Relaxed surfaces of LiSr2Fe2N3 (C2/c)

Miller indices refer to the conventional cell with roughly a = 6.5 Å, b = 11.3 Å, c = 6.6 Å, beta = 92.2°. A slab's termination, or an adsorbate's site, needn't be the most stable one. Unless it was free, the lattice is the bulk crystal's, which may come from another functional.

A (111) slab (12 Fe, 6 Li, 18 N and 12 Sr atoms, net moment 0.9 μB), relaxed in r2SCAN with the first 18 atoms held:
48
Lattice="6.5707 0 0 3.099 8.898 0 0 0 27.882" pbc="T T F"
Sr 8.29 7.562 11.818
Li 7.987 4.398 11.882
Li 4.979 8.35 12.421
Sr 4.676 5.186 12.485
Sr 6.404 1.699 13.353
N 2.275 5.387 13.371
N 4.018 2.849 13.564
Fe 3.323 1.179 14.002
Fe 2.412 3.621 14.102
N 7.852 8.816 14.185
N 1.818 0.082 14.3
Fe 7.258 5.277 14.383
Fe 6.347 7.719 14.483
N 5.652 6.049 14.921
N 7.395 3.511 15.114
Sr 3.266 7.199 15.132
Sr 4.994 3.712 16
Li 4.691 0.548 16.064
Li 5.377 3.473 8.116
Sr 4.754 0.026 8.442
Li 1.85 2.109 8.604
Sr 3.131 5.529 9.188
N 2.519 0.376 9.37
N 7.371 6.737 9.502
Fe 6.658 5.051 9.776
Fe 5.694 7.47 9.945
N 1.491 3.724 9.953
N 5.132 3.969 10.056
Fe 0.865 0.213 10.221
Fe 6.522 2.676 10.249
N 5.821 1.006 10.7
N 4.082 7.32 10.901
Sr 3.501 2.186 10.989
Sr 1.417 1.359 16.626
Li 1.769 4.475 16.572
N 5.621 1.607 17.581
Sr 6.266 6.66 17.58
N 3.813 7.878 17.832
Fe 3.16 6.182 18.243
Fe 8.796 8.732 18.232
N 4.526 4.914 18.381
N 8.224 5.07 18.415
Fe 3.986 1.482 18.488
Fe 3.023 3.844 18.677
N 2.322 2.168 18.993
N 7.107 8.618 18.956
Sr 6.507 3.423 19.276
Sr 4.918 8.861 19.939

A (111) slab (12 Fe, 6 Li, 18 N and 12 Sr atoms, net moment 1.2 μB), relaxed in r2SCAN:
48
Lattice="6.5707 0 0 3.099 8.898 0 0 0 27.407" pbc="T T F"
Li 5.457 8.581 7.457
Sr 4.511 5.026 7.931
Sr 6.378 1.636 8.642
N 4.05 2.847 9.006
N 2.359 5.276 9.001
Fe 3.348 1.174 9.295
N 1.841 0.067 9.367
Fe 2.382 3.523 9.482
N 7.821 8.857 9.61
Fe 7.232 5.17 9.704
Fe 6.338 7.706 9.679
N 5.646 6.031 10.09
Sr 3.209 7.248 10.306
N 7.306 3.388 10.359
Sr 4.963 3.7 11.34
Li 4.665 0.596 11.419
Li 1.706 4.478 11.838
Sr 1.378 1.316 11.957
Sr 6.205 6.734 12.764
N 5.579 1.56 12.901
N 3.817 7.896 12.995
Fe 3.131 6.224 13.44
Fe 8.788 8.666 13.548
N 4.554 4.98 13.687
N 8.193 5.116 13.719
Fe 3.959 1.43 13.852
Fe 3.046 3.872 13.965
N 2.36 2.2 14.408
N 7.168 8.536 14.499
Sr 6.543 3.362 14.644
Sr 4.801 8.778 15.45
Li 4.472 5.617 15.57
Li 4.98 0.602 15.982
Sr 7.787 6.397 16.068
N 5.447 6.707 17.047
Sr 2.967 2.845 17.098
N 7.104 4.071 17.32
Fe 6.406 2.389 17.718
Fe 5.515 4.927 17.703
N 4.921 1.236 17.79
Fe 3.798 6.579 17.924
N 1.232 1.132 18.035
Fe 6.296 0.023 18.102
N 3.819 4.819 18.395
N 8.699 7.253 18.408
Sr 6.368 8.461 18.769
Sr 8.238 5.068 19.47
Li 0.696 1.511 19.943

A (010) slab (8 Fe, 4 Li, 12 N and 8 Sr atoms), relaxed in r2SCAN:
32
Lattice="6.5585 0 0 0.395 6.548 0 0 0 25.2741" pbc="T T F"
Sr 3.958 1.528 7.869
Sr 6.279 5.02 7.87
N 1.838 3.271 8.064
N 6.434 0.824 8.559
N 3.803 5.721 8.556
Li 1.642 0.001 8.841
Fe 0.767 2.369 9.213
Fe 2.908 4.178 9.211
Fe 5.877 0.841 10.36
Fe 4.354 5.708 10.36
Li 5.114 3.274 10.535
N 0.222 2.369 11.04
N 3.449 4.181 11.04
N 4.917 0.001 11.705
Sr 2.711 1.677 11.86
Sr 0.96 4.872 11.859
Sr 5.991 1.677 13.415
Sr 4.239 4.872 13.415
N 1.638 0.001 13.569
N 3.501 2.369 14.234
N 6.728 4.181 14.234
Li 1.835 3.274 14.739
Fe 2.597 0.841 14.914
Fe 1.075 5.708 14.914
Fe 4.046 2.369 16.061
Fe 6.187 4.178 16.063
Li 4.921 0.001 16.433
N 3.155 0.824 16.716
N 0.524 5.721 16.718
N 5.117 3.271 17.21
Sr 0.679 1.528 17.405
Sr 3 5.02 17.404

A (101) slab (20 Fe, 10 Li, 30 N and 20 Sr atoms), relaxed in r2SCAN:
80
Lattice="9.5513 0 0 0 11.3871 0 0 0 25.3256" pbc="T T F"
Sr 3.013 0.413 7.629
Sr 7.788 5.28 7.629
N 8.837 7.407 8.019
N 4.062 9.674 8.019
Li 6.045 2.201 8.114
Li 1.27 3.492 8.114
Fe 4.598 7.949 8.245
Fe 9.374 9.131 8.245
N 5.975 6.773 8.297
N 1.199 10.308 8.297
Fe 7.228 8.144 8.36
Fe 2.452 8.936 8.36
Sr 8.818 0.744 8.637
Sr 4.043 4.95 8.637
N 3.004 7.205 8.741
N 7.78 9.875 8.741
N 6.598 1.609 9.878
N 1.822 4.084 9.878
Sr 0.771 6.471 9.89
Sr 5.547 10.61 9.89
N 3.578 0.989 10.323
Fe 2.261 2.291 10.276
Fe 7.037 3.403 10.276
N 8.353 4.704 10.323
Fe 4.891 2.305 10.41
Fe 0.115 3.389 10.41
Li 3.602 7.872 10.482
Li 8.378 9.208 10.482
N 0.562 1.595 10.833
N 5.338 4.098 10.833
Sr 6.413 6.486 10.893
Sr 1.637 10.595 10.893
Sr 7.892 0.744 12.194
Sr 3.116 4.949 12.194
N 4.185 7.272 12.283
N 8.961 9.808 12.283
Fe 9.442 8.013 12.602
Fe 4.667 9.068 12.602
Li 1.194 2.095 12.663
Li 5.97 3.599 12.663
N 1.194 6.689 12.662
Fe 2.497 8.013 12.723
Fe 7.273 9.068 12.723
N 5.97 10.391 12.662
N 7.754 7.273 13.042
N 2.979 9.808 13.042
Sr 4.047 0.744 13.131
Sr 8.823 4.95 13.131
Sr 5.526 6.486 14.432
Sr 0.751 10.595 14.432
N 1.825 1.596 14.493
N 6.601 4.098 14.493
Li 8.336 7.873 14.843
Li 3.561 9.208 14.843
Fe 7.048 2.304 14.916
Fe 2.272 3.389 14.916
N 8.361 0.989 15.003
Fe 0.126 2.291 15.049
Fe 4.902 3.403 15.049
N 3.585 4.704 15.003
N 5.341 1.609 15.447
N 0.565 4.085 15.447
Sr 1.616 6.471 15.435
Sr 6.392 10.609 15.435
N 8.935 7.205 16.584
N 4.159 9.875 16.584
Sr 3.12 0.744 16.688
Sr 7.896 4.95 16.688
N 5.964 6.773 17.028
Fe 4.711 8.144 16.965
Fe 9.487 8.936 16.965
N 1.189 10.308 17.028
Fe 7.341 7.949 17.08
Fe 2.565 9.131 17.08
Li 5.893 2.201 17.211
Li 1.118 3.493 17.211
N 3.102 7.407 17.306
N 7.877 9.674 17.306
Sr 8.926 0.413 17.697
Sr 4.15 5.28 17.697

A (131) slab (16 Fe, 8 Li, 24 N and 16 Sr atoms), relaxed in r2SCAN:
64
Lattice="9.1432 0 0 2.4928 9.2203 0 0 0 26.9236" pbc="T T F"
Sr 1.271 0.568 7.586
Li 7.514 4.284 7.829
N 10.859 8.772 8.072
N 1.909 5.679 8.271
N 0.977 2.733 8.565
Fe 9.897 4.485 8.78
Fe 10.618 7.249 8.876
Sr 5.285 1.628 9.08
Sr 4.128 5.373 9.317
Fe 8.558 2.672 9.549
Sr 7.499 7.151 9.529
Fe 7.893 0.22 9.683
N 8.34 4.556 9.717
Li 2.327 2.819 9.924
N 9.952 7.798 10.483
N 7.435 1.705 10.642
N 4.212 0.104 10.744
N 4.126 3.173 10.727
Li 2.757 8.006 11.003
N 5.695 6.475 11.224
Fe 5.342 8.339 11.501
Sr 6.596 3.957 11.562
Fe 3.637 1.592 11.698
Sr 9.9 5.502 11.861
Sr 8.813 9.203 12.314
Fe 3.461 3.893 12.36
Fe 4.204 6.395 12.391
Sr 9.52 1.595 12.454
N 3.829 8.248 12.643
Li 6.89 6.805 12.825
N 2.929 2.311 13.28
N 3.027 5.37 13.41
N 8.61 3.849 13.514
N 8.708 6.908 13.644
Li 4.747 2.414 14.098
N 7.808 0.971 14.28
Fe 7.433 2.824 14.532
Sr 2.117 7.624 14.469
Sr 2.824 0.016 14.61
Fe 8.176 5.326 14.563
Sr 1.737 3.717 15.063
Fe 8.001 7.627 15.226
Fe 6.295 0.88 15.423
Sr 5.041 5.261 15.361
N 5.942 2.744 15.699
Li 8.881 1.213 15.921
N 7.512 6.046 16.197
N 7.425 9.115 16.18
N 4.202 7.513 16.281
N 1.685 1.421 16.441
Li 9.31 6.399 17.001
N 3.297 4.663 17.206
Fe 3.744 8.998 17.241
Sr 4.138 2.067 17.395
Fe 3.079 6.546 17.375
Sr 7.51 3.845 17.606
Sr 6.352 7.591 17.844
Fe 1.02 1.969 18.047
Fe 1.741 4.734 18.144
N 10.66 6.485 18.36
N 9.728 3.54 18.652
N 0.778 0.446 18.852
Li 4.125 4.935 19.093
Sr 10.366 8.65 19.338

A (111) slab (24 Fe, 12 Li, 36 N and 24 Sr atoms), relaxed in r2SCAN:
96
Lattice="9.4222 0 0 -4.3223 12.4103 0 0 0 28.4853" pbc="T T F"
Li 0.778 8.34 7.974
Sr -0.521 1.716 8.505
Sr 6.627 7.939 8.472
Li 0.348 5.247 8.627
Sr 4.071 4.964 9.223
Sr 1.904 11.336 9.158
N -0.957 3.977 9.364
N 6.657 1.511 9.479
N -3.267 10.064 9.523
N 4.413 7.643 9.551
Fe 2.586 7.757 9.726
Fe 4.841 1.644 9.85
Fe 6.794 3.315 9.932
N 1.795 6.021 9.933
N 1.081 8.881 9.889
Fe 4.499 9.463 10.003
N -0.195 12.331 10.074
Fe 2.567 0.949 10.244
N 3.302 2.678 10.178
Fe -1.682 5.484 10.228
Fe 0.309 7.174 10.208
Fe -3.904 11.638 10.237
N 0.737 1.011 10.654
N -1.475 7.268 10.694
Sr -1.115 9.97 10.821
N 6.104 4.775 10.889
N 3.844 10.982 10.89
Sr 1.067 3.616 11.009
Li 2.47 6.334 11.822
Li 4.63 0.195 11.922
Sr 7.667 0.882 11.866
Sr 5.541 7.09 11.859
Li 7.37 4.234 12.379
Li 5.182 10.43 12.363
Sr 4.3 3.474 12.519
Sr 2.079 9.706 12.452
Sr 1.551 0.709 13.316
Sr -0.62 6.933 13.313
N 3.659 5.833 13.352
N 1.524 12.028 13.409
N -0.321 9.568 13.506
N 1.856 3.34 13.612
Fe 0.041 3.448 14.01
Fe -2.118 9.659 13.971
Fe 2.054 5.121 14.098
Fe -0.117 11.331 14.066
N 8.753 1.697 14.225
N 6.597 7.902 14.213
N -3.658 10.717 14.248
N -1.502 4.513 14.26
Fe 5.213 1.083 14.407
Fe 3.041 7.293 14.375
Fe 7.213 2.755 14.502
Fe 5.054 8.966 14.462
N 3.239 9.074 14.86
N 5.417 2.846 14.966
N 3.572 0.386 15.064
N 1.437 6.581 15.121
Sr 5.715 5.481 15.16
Sr 3.545 11.705 15.157
Sr 3.016 2.708 16.021
Sr 0.796 8.94 15.954
Li -0.086 1.984 16.109
Li -2.274 8.18 16.094
Sr -0.446 5.324 16.614
Sr -2.572 11.532 16.607
Li 0.465 12.219 16.55
Li 2.625 6.08 16.651
Sr 4.028 8.799 17.464
N 1.252 1.432 17.582
N -1.009 7.639 17.584
Sr 6.21 2.444 17.652
N 6.571 5.146 17.779
N 4.359 11.403 17.819
Fe 9 0.776 18.235
Fe 6.777 6.929 18.245
Fe 2.529 11.465 18.229
Fe 4.786 5.24 18.265
N 1.793 9.736 18.295
N 5.29 0.083 18.399
Fe 0.596 2.951 18.469
N 3.3 6.393 18.54
Fe -1.698 9.099 18.541
N 4.015 3.533 18.584
Fe 0.254 10.77 18.622
Fe 2.509 4.657 18.747
N 8.362 2.35 18.949
N 0.683 4.771 18.921
N -1.561 10.903 18.994
N 6.053 8.437 19.109
Sr 3.192 1.078 19.315
Sr 1.024 7.45 19.25
Li 4.748 7.167 19.846
Sr -1.531 4.475 20
Sr 5.616 10.698 19.967
Li 4.318 4.074 20.498
